Relaxed crystal structures

ThCu2Sn2 (P4/nmm), relaxed in r2SCAN:
{"group": "P4/nmm", "origin": 2, "cell": {"a": 4.438, "c": 10.548}, "sites": [["Th", "2c", 0.25, 0.25, 0.2394], ["Cu", "2a", 0.75, 0.25, 0], ["Cu", "2c", 0.25, 0.25, 0.6357], ["Sn", "2b", 0.75, 0.25, 0.5], ["Sn", "2c", 0.25, 0.25, 0.8719]]}

LaIr2Sn2 (P4/nmm), relaxed in r2SCAN:
{"group": "P4/nmm", "origin": 2, "cell": {"a": 4.485, "c": 10.896}, "sites": [["La", "2c", 0.25, 0.25, 0.2493], ["Ir", "2a", 0.75, 0.25, 0], ["Ir", "2c", 0.25, 0.25, 0.6326], ["Sn", "2b", 0.75, 0.25, 0.5], ["Sn", "2c", 0.25, 0.25, 0.8707]]}

LaPt2Sn2 (P4/nmm), relaxed in r2SCAN:
{"group": "P4/nmm", "origin": 2, "cell": {"a": 4.635, "c": 10.592}, "sites": [["La", "2c", 0.25, 0.25, 0.2425], ["Pt", "2a", 0.75, 0.25, 0], ["Pt", "2c", 0.25, 0.25, 0.6267], ["Sn", "2b", 0.75, 0.25, 0.5], ["Sn", "2c", 0.25, 0.25, 0.8735]]}

ThCo2Sn2 (P4/nmm), relaxed in r2SCAN:
{"group": "P4/nmm", "origin": 2, "cell": {"a": 4.468, "c": 9.883}, "sites": [["Th", "2c", 0.25, 0.25, 0.2287], ["Co", "2a", 0.75, 0.25, 0], ["Co", "2c", 0.25, 0.25, 0.6243], ["Sn", "2b", 0.75, 0.25, 0.5], ["Sn", "2c", 0.25, 0.25, 0.8736]]}

ThIr2Sn2 (P4/nmm), relaxed in r2SCAN:
{"group": "P4/nmm", "origin": 2, "cell": {"a": 4.429, "c": 10.919}, "sites": [["Th", "2c", 0.25, 0.25, 0.2468], ["Ir", "2a", 0.75, 0.25, 0], ["Ir", "2c", 0.25, 0.25, 0.6352], ["Sn", "2b", 0.75, 0.25, 0.5], ["Sn", "2c", 0.25, 0.25, 0.8691]]}

LaIr2SnSi (P4/nmm), relaxed in PBE:
{"group": "P4/nmm", "origin": 2, "cell": {"a": 4.385, "c": 10.507}, "sites": [["La", "2c", 0.25, 0.25, 0.2694], ["Ir", "2a", 0.75, 0.25, 0], ["Ir", "2c", 0.25, 0.25, 0.605], ["Si", "2b", 0.75, 0.25, 0.5], ["Sn", "2c", 0.25, 0.25, 0.8593]]}

LaIr2SnGe (P4/nmm), relaxed in r2SCAN:
{"group": "P4/nmm", "origin": 2, "cell": {"a": 4.329, "c": 10.712}, "sites": [["La", "2c", 0.25, 0.25, 0.2397], ["Ir", "2a", 0.75, 0.25, 0], ["Ir", "2c", 0.25, 0.25, 0.6506], ["Sn", "2b", 0.75, 0.25, 0.5], ["Ge", "2c", 0.25, 0.25, 0.878]]}

LaIr2SnSi (P4/nmm), relaxed in r2SCAN:
{"group": "P4/nmm", "origin": 2, "cell": {"a": 4.276, "c": 10.625}, "sites": [["La", "2c", 0.25, 0.25, 0.2388], ["Ir", "2a", 0.75, 0.25, 0], ["Ir", "2c", 0.25, 0.25, 0.6608], ["Sn", "2b", 0.75, 0.25, 0.5], ["Si", "2c", 0.25, 0.25, 0.8828]]}

LaRh2Sn2 (P4/nmm), relaxed in PBE:
{"group": "P4/nmm", "origin": 2, "cell": {"a": 4.539, "c": 10.792}, "sites": [["La", "2c", 0.25, 0.25, 0.249], ["Rh", "2a", 0.75, 0.25, 0], ["Rh", "2c", 0.25, 0.25, 0.6314], ["Sn", "2b", 0.75, 0.25, 0.5], ["Sn", "2c", 0.25, 0.25, 0.8722]]}

LaRh2SnSi (P4/nmm), relaxed in r2SCAN:
{"group": "P4/nmm", "origin": 2, "cell": {"a": 4.284, "c": 10.565}, "sites": [["La", "2c", 0.25, 0.25, 0.2374], ["Rh", "2a", 0.75, 0.25, 0], ["Rh", "2c", 0.25, 0.25, 0.662], ["Sn", "2b", 0.75, 0.25, 0.5], ["Si", "2c", 0.25, 0.25, 0.8854]]}

LaRhIrSnGe (P4/nmm), relaxed in r2SCAN:
{"group": "P4/nmm", "origin": 2, "cell": {"a": 4.362, "c": 10.564}, "sites": [["La", "2c", 0.25, 0.25, 0.2398], ["Rh", "2a", 0.75, 0.25, 0], ["Ir", "2c", 0.25, 0.25, 0.6507], ["Sn", "2b", 0.75, 0.25, 0.5], ["Ge", "2c", 0.25, 0.25, 0.8806]]}

SrIr2SnSi (P4/nmm), relaxed in r2SCAN:
{"group": "P4/nmm", "origin": 2, "cell": {"a": 4.327, "c": 10.406}, "sites": [["Sr", "2c", 0.25, 0.25, 0.237], ["Ir", "2a", 0.75, 0.25, 0], ["Ir", "2c", 0.25, 0.25, 0.6555], ["Sn", "2b", 0.75, 0.25, 0.5], ["Si", "2c", 0.25, 0.25, 0.8851]]}

SrIrPtSnSi (P4/nmm), relaxed in r2SCAN:
{"group": "P4/nmm", "origin": 2, "cell": {"a": 4.27, "c": 10.849}, "sites": [["Sr", "2c", 0.25, 0.25, 0.235], ["Ir", "2a", 0.75, 0.25, 0], ["Pt", "2c", 0.25, 0.25, 0.6675], ["Sn", "2b", 0.75, 0.25, 0.5], ["Si", "2c", 0.25, 0.25, 0.8891]]}

SrIr2SnAs (P4/nmm), relaxed in r2SCAN:
{"group": "P4/nmm", "origin": 2, "cell": {"a": 4.306, "c": 10.822}, "sites": [["Sr", "2c", 0.25, 0.25, 0.2388], ["Ir", "2a", 0.75, 0.25, 0], ["Ir", "2c", 0.25, 0.25, 0.6489], ["Sn", "2b", 0.75, 0.25, 0.5], ["As", "2c", 0.25, 0.25, 0.8735]]}

LaIrPtSnGe (P4/nmm), relaxed in PBE:
{"group": "P4/nmm", "origin": 2, "cell": {"a": 4.52, "c": 10.315}, "sites": [["La", "2c", 0.25, 0.25, 0.2399], ["Pt", "2a", 0.75, 0.25, 0], ["Ir", "2c", 0.25, 0.25, 0.6437], ["Sn", "2b", 0.75, 0.25, 0.5], ["Ge", "2c", 0.25, 0.25, 0.8774]]}

LaIrPtSnGe (P4/nmm), relaxed in PBE:
{"group": "P4/nmm", "origin": 2, "cell": {"a": 4.301, "c": 11.233}, "sites": [["La", "2c", 0.25, 0.25, 0.2321], ["Ir", "2a", 0.75, 0.25, 0], ["Pt", "2c", 0.25, 0.25, 0.6611], ["Sn", "2b", 0.75, 0.25, 0.5], ["Ge", "2c", 0.25, 0.25, 0.8819]]}

LaIr2GaSn (P4/nmm), relaxed in PBE:
{"group": "P4/nmm", "origin": 2, "cell": {"a": 4.458, "c": 10.436}, "sites": [["La", "2c", 0.25, 0.25, 0.2282], ["Ir", "2a", 0.75, 0.25, 0], ["Ir", "2c", 0.25, 0.25, 0.6441], ["Sn", "2b", 0.75, 0.25, 0.5], ["Ga", "2c", 0.25, 0.25, 0.8816]]}

LaIr2GaSn (P4/nmm), relaxed in r2SCAN:
{"group": "P4/nmm", "origin": 2, "cell": {"a": 4.434, "c": 10.346}, "sites": [["La", "2c", 0.25, 0.25, 0.2289], ["Ir", "2a", 0.75, 0.25, 0], ["Ir", "2c", 0.25, 0.25, 0.6437], ["Sn", "2b", 0.75, 0.25, 0.5], ["Ga", "2c", 0.25, 0.25, 0.8823]]}

CeIr2Sn2 (P4/nmm), relaxed in r2SCAN:
{"group": "P4/nmm", "origin": 2, "cell": {"a": 4.458, "c": 10.873}, "sites": [["Ce", "2c", 0.25, 0.25, 0.2494], ["Ir", "2a", 0.75, 0.25, 0], ["Ir", "2c", 0.25, 0.25, 0.6335], ["Sn", "2b", 0.75, 0.25, 0.5], ["Sn", "2c", 0.25, 0.25, 0.8701]]}
